Relaxed crystal structures

K2Ti2O5 (P4/nmm), relaxed in r2SCAN:
{"group": "P4/nmm", "origin": 2, "cell": {"a": 6.83, "c": 5.937}, "sites": [["K", "4e", 0, 0, 0.5], ["Ti", "2a", 0.75, 0.25, 0], ["Ti", "2c", 0.25, 0.25, 0.9387], ["O", "2c", 0.25, 0.25, 0.2283], ["O", "8i", 0.25, 0.5268, 0.8326]]}

KLaTiO4 (P21/m), relaxed in r2SCAN:
{"group": "P2_1/m", "cell": {"a": 6.296, "b": 5.955, "c": 7.693, "beta": 94.11}, "sites": [["K", "2e", 0.3723, 0.25, 0.1251], ["La", "2e", 0.1936, 0.25, 0.5702], ["Ti", "2e", 0.3039, 0.75, 0.3476], ["O", "4f", 0.114, 0.5161, 0.3401], ["O", "2e", 0.4476, 0.75, 0.5547], ["O", "2e", 0.5194, 0.75, 0.202]]}
